Relaxed structures from a DFT study of P on Si's site next to a vacancy of N in Si3N4 (P63/m); on the N site with 3 Si at a mean 1.74 Å

They can include metastable forms, forms that only their symmetry keeps from distorting, and reference structures, such as a clean host or a free molecule. Many lattices were held, and may come from another functional. Learned potentials proposed many of the starting structures, and made any amorphous part.

A supercell with the defect (95 N, 1 P and 71 Si atoms, charge -1, net moment 1 μB), relaxed in HSE06:
167
Lattice="0 -13.173 0 11.4082 -6.5865 0 -3.8027 6.5865 11.6245" pbc="T T T"
N 8.62 -15.349 0.725
Si 5.393 -14.696 0.729
Si 10.022 -14.325 0.728
N 5.222 -12.971 0.731
N 1.37 -11.19 0.702
N 8.986 -11.197 0.726
Si -0.212 -10.493 0.719
Si 7.395 -10.498 0.732
N -0.003 -8.774 0.725
N 4.82 -8.768 0.739
N 7.603 -8.782 0.741
Si 1.591 -8.1 0.733
Si 9.197 -8.107 0.732
Si 6.22 -7.742 0.744
N 1.416 -6.371 0.732
N 9.014 -6.381 0.725
N 5.175 -4.622 0.712
Si 3.593 -3.906 0.719
N 1.021 -2.184 0.722
N 3.806 -2.197 0.714
Si 2.42 -1.155 0.726
N 2.378 -13.37 2.127
N 10.376 -17.567 2.167
Si 7.811 -15.846 2.181
N 6.227 -15.145 2.182
N 9.993 -13.366 2.176
Si 5.18 -12.014 2.182
Si 2.199 -11.662 2.164
Si 9.828 -11.637 2.181
N 3.8 -10.977 2.167
N 6.591 -10.994 2.184
Si 4.01 -9.266 2.19
N 10.033 -8.553 2.182
N 2.431 -8.543 2.182
N 6.185 -6.785 2.192
Si 1.391 -5.413 2.186
Si 8.984 -5.425 2.176
Si 5.999 -5.055 2.18
N 0.009 -4.375 2.188
N 2.785 -4.38 2.183
N 7.597 -4.389 2.179
Si 0.227 -2.648 2.197
N 8.617 -15.336 3.633
Si 5.388 -14.681 3.638
Si 10.022 -14.314 3.632
N 5.25 -12.956 3.635
N 1.374 -11.152 3.594
N 8.991 -11.191 3.635
Si -0.199 -10.485 3.617
Si 7.402 -10.491 3.635
N -0.008 -8.761 3.628
N 4.822 -8.766 3.638
N 7.609 -8.773 3.642
Si 1.591 -8.103 3.636
Si 9.206 -8.102 3.64
Si 6.218 -7.739 3.641
N 1.419 -6.368 3.637
N 9.012 -6.377 3.628
N 5.159 -4.583 3.631
Si 3.575 -3.829 3.64
N 1.012 -2.117 3.642
N 3.788 -2.116 3.661
Si 2.396 -0.961 3.762
Si 2.276 -11.882 4.971
Si 5.201 -12.009 5.085
N 3.818 -10.997 5.069
N 6.606 -10.993 5.089
Si 4.003 -9.291 5.084
N 2.437 -8.547 5.083
N -1.402 -6.783 5.089
N 6.18 -6.783 5.09
Si 1.39 -5.417 5.089
Si 8.985 -5.424 5.078
Si -1.577 -5.052 5.09
Si 5.998 -5.052 5.08
N 0.013 -4.37 5.099
N 2.78 -4.376 5.094
N 7.598 -4.389 5.083
Si 7.813 -2.673 5.086
Si 0.247 -2.644 5.093
N -1.363 -1.963 5.099
N 6.225 -1.975 5.093
N -1.026 2.183 5.063
P 2.442 -1.108 6.444
N 8.627 -15.349 6.536
N 5.244 -12.971 6.534
N 1.37 -11.33 6.462
N 8.986 -11.199 6.543
Si -0.172 -10.543 6.506
Si 7.4 -10.494 6.542
N 0.015 -8.807 6.527
N 4.82 -8.779 6.538
N 7.607 -8.776 6.545
Si 1.599 -8.113 6.532
Si 9.202 -8.104 6.544
Si -1.364 -7.758 6.531
Si 6.214 -7.746 6.537
N 1.414 -6.383 6.538
N 9.014 -6.379 6.533
N 5.17 -4.603 6.542
Si 5.396 -1.52 6.549
Si 3.58 -3.897 6.557
N 1.052 -2.165 6.582
N 3.794 -2.182 6.625
Si 2.207 1.433 7.928
Si 5.184 -12.028 7.986
N 3.791 -11.009 7.978
N 6.584 -10.997 7.99
Si 4.008 -9.293 7.985
N 2.431 -8.568 7.987
N -1.398 -6.805 7.983
N 6.186 -6.795 7.99
Si 1.379 -5.441 7.996
Si -1.589 -5.078 7.99
Si 6.014 -5.067 7.989
N 0 -4.399 7.999
N 2.782 -4.423 8.004
N 7.608 -4.396 7.988
Si 0.22 -2.68 8.018
Si 7.822 -2.679 7.99
N -1.369 -1.968 8
N 6.237 -1.977 7.999
N 2.384 -0.293 8.028
Si -2.414 1.155 7.985
N -1.007 2.165 7.97
Si 7.394 -10.502 9.442
N 0.007 -8.8 9.434
N 4.819 -8.779 9.439
N 7.605 -8.783 9.445
Si 1.595 -8.12 9.441
Si -1.373 -7.757 9.437
Si 6.217 -7.749 9.442
N 1.411 -6.393 9.447
N -2.431 -4.626 9.437
N 5.181 -4.626 9.445
Si -2.21 -1.521 9.45
N -2.393 0.205 9.443
N 5.218 0.196 9.443
N 1.382 1.929 9.406
Si -0.194 2.653 9.422
N -2.78 4.4 9.443
Si 3.595 -3.927 9.455
N 1.019 -2.209 9.477
N 3.812 -2.219 9.48
Si 5.396 -1.531 9.451
Si 2.422 -1.195 9.476
Si 5.182 -12.023 10.893
N 3.799 -10.986 10.893
N 6.581 -10.995 10.892
Si 4.012 -9.271 10.896
N 2.429 -8.563 10.897
N -1.408 -6.805 10.878
N 6.188 -6.796 10.895
Si 1.379 -5.442 10.903
Si -1.597 -5.083 10.892
Si 6.017 -5.069 10.899
N -0.005 -4.406 10.902
N 2.786 -4.425 10.906
N 7.608 -4.396 10.896
Si 0.203 -2.691 10.919
Si 7.82 -2.679 10.902
N -1.376 -1.968 10.905
N 6.235 -1.973 10.904
N 2.395 -0.22 10.916
Si -2.415 1.156 10.896
Si 2.207 1.503 10.877
N -1.009 2.17 10.885
